Relaxed structures: I4/mmm In(001) on Pm-3n Mo3Ge(100)

9 cells of In(001) on 4 of Mo3Ge(100), with [010] along [010]; the film is strained by −0.6% and −0.6% in the plane and +1.7% along its normal. The learned potential PET-MAD placed the film on the substrate, for up to three pairs of terminations. DFT then relaxed up to 6 Å on each side of the interface, with the rest of the substrate held and the rest of the film rigid, and the same atoms of each slab alone.

The interface (Ge20In45Mo60), relaxed in r2SCAN+rVV10:
125
Lattice="9.8635 0 0 0 9.8635 0 0 0 35.84" pbc="T T F"
Ge 2.466 2.467 6.851
Ge 7.398 2.467 6.851
Ge 2.466 7.399 6.851
Ge 7.398 7.399 6.851
Mo 3.692 0.001 7.063
Mo 8.624 0.001 7.063
Mo 1.244 4.929 7.067
Mo 3.692 4.933 7.063
Mo 6.176 4.929 7.067
Mo 8.624 4.933 7.063
Mo 1.244 9.861 7.067
Mo 6.176 9.861 7.067
Mo 0.002 2.466 7.857
Mo 4.934 2.466 7.857
Mo 0.002 7.397 7.857
Mo 4.934 7.397 7.857
Ge 0.002 0.001 9.341
Ge 4.934 0.001 9.341
Mo 2.467 1.24 9.281
Mo 7.399 1.24 9.281
Mo 2.467 3.697 9.281
Mo 7.398 3.697 9.281
Ge 0.002 4.932 9.341
Ge 4.934 4.932 9.341
Mo 2.467 6.171 9.281
Mo 7.399 6.171 9.281
Mo 2.467 8.629 9.281
Mo 7.398 8.629 9.281
Mo 0 2.466 10.415
Mo 4.931 2.466 10.415
Mo 0 7.398 10.415
Mo 4.931 7.398 10.415
Mo 1.233 0 11.698
Mo 3.699 0 11.698
Mo 6.165 0 11.698
Mo 8.631 0 11.698
Ge 2.466 2.466 11.698
Ge 7.398 2.466 11.698
Mo 1.233 4.932 11.698
Mo 3.699 4.932 11.698
Mo 6.165 4.932 11.698
Mo 8.631 4.932 11.698
Ge 2.466 7.398 11.698
Ge 7.398 7.398 11.698
Mo 4.932 2.459 12.915
Mo 9.861 2.463 12.917
Mo -0.001 7.405 12.918
Mo 4.933 7.406 12.908
Mo 2.463 3.693 14.138
Mo 7.4 3.7 14.15
Ge 4.931 4.929 14.119
Mo 2.464 6.175 14.133
Mo 7.399 6.17 14.147
Ge 4.931 0.005 14.154
Ge 9.856 0.001 14.183
Mo 2.465 1.238 14.179
Mo 7.396 1.231 14.166
Ge 0.001 4.934 14.158
Mo 2.465 8.634 14.174
Mo 7.394 8.629 14.175
Mo 0.013 2.462 15.419
Mo 4.924 2.462 15.403
Mo 0.004 7.405 15.414
Mo 4.929 7.406 15.381
Mo 3.701 4.948 16.512
Mo 6.165 4.933 16.546
Mo 1.269 0.004 16.609
Mo 3.695 0.001 16.615
Ge 2.445 2.533 16.647
Ge 7.409 2.48 16.59
Mo 1.259 4.943 16.553
Mo 8.627 4.926 16.594
Ge 2.441 7.347 16.628
Ge 7.41 7.331 16.622
Mo 6.15 9.853 16.614
Mo 8.606 9.855 16.639
Mo 4.941 2.559 17.831
Mo 4.902 7.348 17.782
Mo 9.804 2.467 17.877
Mo 9.852 7.435 17.886
In 7.21 4.306 19.087
In 7.132 1.287 19.163
In 2.636 1.502 19.185
In 7.217 8.268 19.155
In 2.563 8.36 19.161
In 0.445 4.923 19.263
In 3.742 4.925 19.293
In 0.026 0.049 19.373
In 4.932 7.327 20.814
In 5.016 2.677 21.004
In 9.153 7.033 20.99
In 8.855 2.818 21.341
In 1.965 3.314 21.62
In 2.155 6.425 21.754
In 6.784 5.309 21.898
In 3.365 9.831 21.912
In 6.602 -0.001 21.976
In 0.137 9.683 22.267
In 1.81 1.47 24.384
In 5.098 1.47 24.384
In 8.386 1.47 24.384
In 1.81 4.758 24.384
In 5.098 4.758 24.384
In 8.386 4.758 24.384
In 1.81 8.045 24.384
In 5.098 8.045 24.384
In 8.386 8.045 24.384
In 0.166 3.105 26.745
In 3.454 3.105 26.745
In 6.742 3.105 26.745
In 0.166 6.393 26.745
In 3.454 6.393 26.745
In 6.742 6.393 26.745
In 0.166 9.681 26.745
In 3.454 9.681 26.745
In 6.742 9.681 26.745
In 1.81 1.465 29.124
In 5.098 1.465 29.124
In 8.386 1.465 29.124
In 1.81 4.753 29.124
In 5.098 4.753 29.124
In 8.386 4.753 29.124
In 1.81 8.041 29.124
In 5.098 8.041 29.124
In 8.386 8.041 29.124

The strained slab of I4/mmm In(001) alone (In45), relaxed in r2SCAN+rVV10:
45
Lattice="9.8635 0 0 0 9.8635 0 0 0 23.04" pbc="T T F"
In 1.998 1.52 6.475
In 5.286 1.52 6.475
In 8.574 1.52 6.475
In 1.998 4.808 6.475
In 5.286 4.808 6.475
In 8.574 4.808 6.475
In 1.998 8.096 6.475
In 5.286 8.096 6.475
In 8.574 8.096 6.475
In 0.355 3.165 9.024
In 3.643 3.165 9.024
In 6.931 3.165 9.024
In 0.355 6.453 9.024
In 3.643 6.453 9.024
In 6.931 6.453 9.024
In 0.355 9.741 9.024
In 3.643 9.741 9.024
In 6.931 9.741 9.024
In 2 1.521 11.52
In 5.288 1.521 11.52
In 8.576 1.521 11.52
In 2 4.809 11.52
In 5.288 4.809 11.52
In 8.576 4.809 11.52
In 2 8.097 11.52
In 5.288 8.097 11.52
In 8.576 8.097 11.52
In 0.356 3.156 13.881
In 3.644 3.156 13.881
In 6.932 3.156 13.881
In 0.356 6.444 13.881
In 3.644 6.444 13.881
In 6.932 6.444 13.881
In 0.356 9.732 13.881
In 3.644 9.732 13.881
In 6.932 9.732 13.881
In 2.001 1.516 16.26
In 5.288 1.516 16.26
In 8.576 1.516 16.26
In 2.001 4.804 16.26
In 5.288 4.804 16.26
In 8.576 4.804 16.26
In 2.001 8.092 16.26
In 5.288 8.092 16.26
In 8.576 8.092 16.26

The interface (Ge20In45Mo60), relaxed in r2SCAN+rVV10:
125
Lattice="9.8635 0 0 0 9.8635 0 0 0 35.84" pbc="T T F"
Mo 0.004 2.466 6.604
Mo 4.935 2.466 6.604
Mo 0.004 7.398 6.604
Mo 4.935 7.398 6.604
Ge 4.928 0.002 7.319
Ge 9.86 0.002 7.319
Ge 4.928 4.934 7.319
Ge 9.86 4.934 7.319
Mo 2.466 1.224 7.793
Mo 7.397 1.224 7.793
Mo 2.464 3.707 7.788
Mo 7.396 3.707 7.788
Mo 2.466 6.156 7.793
Mo 7.397 6.156 7.793
Mo 2.464 8.639 7.788
Mo 7.396 8.639 7.788
Mo 0.002 2.467 8.913
Mo 4.933 2.467 8.913
Mo 0.002 7.398 8.913
Mo 4.933 7.398 8.913
Mo 1.209 0.001 10.105
Mo 3.724 0 10.103
Mo 6.141 0.001 10.105
Mo 8.655 0 10.103
Mo 1.209 4.933 10.105
Mo 3.724 4.932 10.103
Mo 6.141 4.933 10.105
Mo 8.655 4.932 10.103
Ge 2.469 2.468 10.177
Ge 7.401 2.468 10.177
Ge 2.469 7.4 10.177
Ge 7.401 7.4 10.177
Mo 0.002 2.465 11.389
Mo 4.934 2.465 11.389
Mo 0.002 7.396 11.389
Mo 4.934 7.396 11.389
Ge 0 0 12.595
Ge 4.932 0 12.595
Mo 2.466 1.233 12.595
Mo 7.398 1.233 12.595
Mo 2.466 3.699 12.595
Mo 7.398 3.699 12.595
Ge 0 4.932 12.595
Ge 4.932 4.932 12.595
Mo 2.466 6.165 12.595
Mo 7.398 6.165 12.595
Mo 2.466 8.631 12.595
Mo 7.398 8.631 12.595
Mo 4.939 2.47 13.909
Mo 9.857 2.47 13.898
Mo 4.935 7.397 13.892
Mo 9.861 7.397 13.89
Mo 1.241 0.006 15.034
Mo 3.691 0.007 15.039
Mo 6.17 0.001 15.015
Mo 8.626 0 15.009
Ge 2.468 2.463 15.039
Ge 7.396 2.467 15.045
Mo 1.238 4.938 15.007
Mo 3.695 4.938 15.009
Mo 6.168 4.931 15.017
Mo 8.631 4.932 15.013
Ge 2.466 7.416 15.036
Ge 7.398 7.391 15.03
Mo 0.019 2.463 16.421
Mo 4.912 2.463 16.441
Mo 0.018 7.406 16.389
Mo 4.916 7.405 16.392
Ge 4.943 0.003 17.407
Ge 9.847 0.001 17.4
Mo 7.4 1.183 17.417
Mo 7.408 3.729 17.424
Mo 2.461 3.774 17.373
Ge 0.015 4.919 17.387
Ge 4.924 4.911 17.389
Mo 7.407 6.145 17.436
Mo 2.47 6.194 17.412
Mo 7.399 8.638 17.405
Mo 2.458 1.257 17.484
Mo 2.461 8.675 17.505
In 5.226 7.173 19.232
In 9.608 7.186 19.237
In 9.363 2.54 19.327
In 5.631 2.523 19.391
In 2.627 2.775 20.074
In 0.973 9.729 20.139
In 3.868 9.68 20.109
In 7.375 9.688 20.088
In 7.414 5.059 20.222
In 2.481 5.684 20.222
In 0.072 4.481 21.869
In 4.933 4.489 21.933
In 5.681 1.337 22.241
In 8.913 1.417 22.23
In 5.711 7.743 22.173
In 8.865 7.703 22.167
In 2.375 7.772 22.343
In 2.356 1.334 22.537
In 0.699 2.938 24.589
In 3.987 2.938 24.589
In 7.275 2.938 24.589
In 0.699 6.226 24.589
In 3.987 6.226 24.589
In 7.275 6.226 24.589
In 0.699 9.514 24.589
In 3.987 9.514 24.589
In 7.275 9.514 24.589
In 2.343 1.286 26.95
In 5.631 1.286 26.95
In 8.919 1.286 26.95
In 2.343 4.574 26.95
In 5.631 4.574 26.95
In 8.919 4.574 26.95
In 2.343 7.861 26.95
In 5.631 7.861 26.95
In 8.919 7.861 26.95
In 0.699 2.934 29.329
In 3.987 2.934 29.329
In 7.275 2.934 29.329
In 0.699 6.222 29.329
In 3.987 6.222 29.329
In 7.275 6.222 29.329
In 0.699 9.509 29.329
In 3.987 9.509 29.329
In 7.275 9.509 29.329
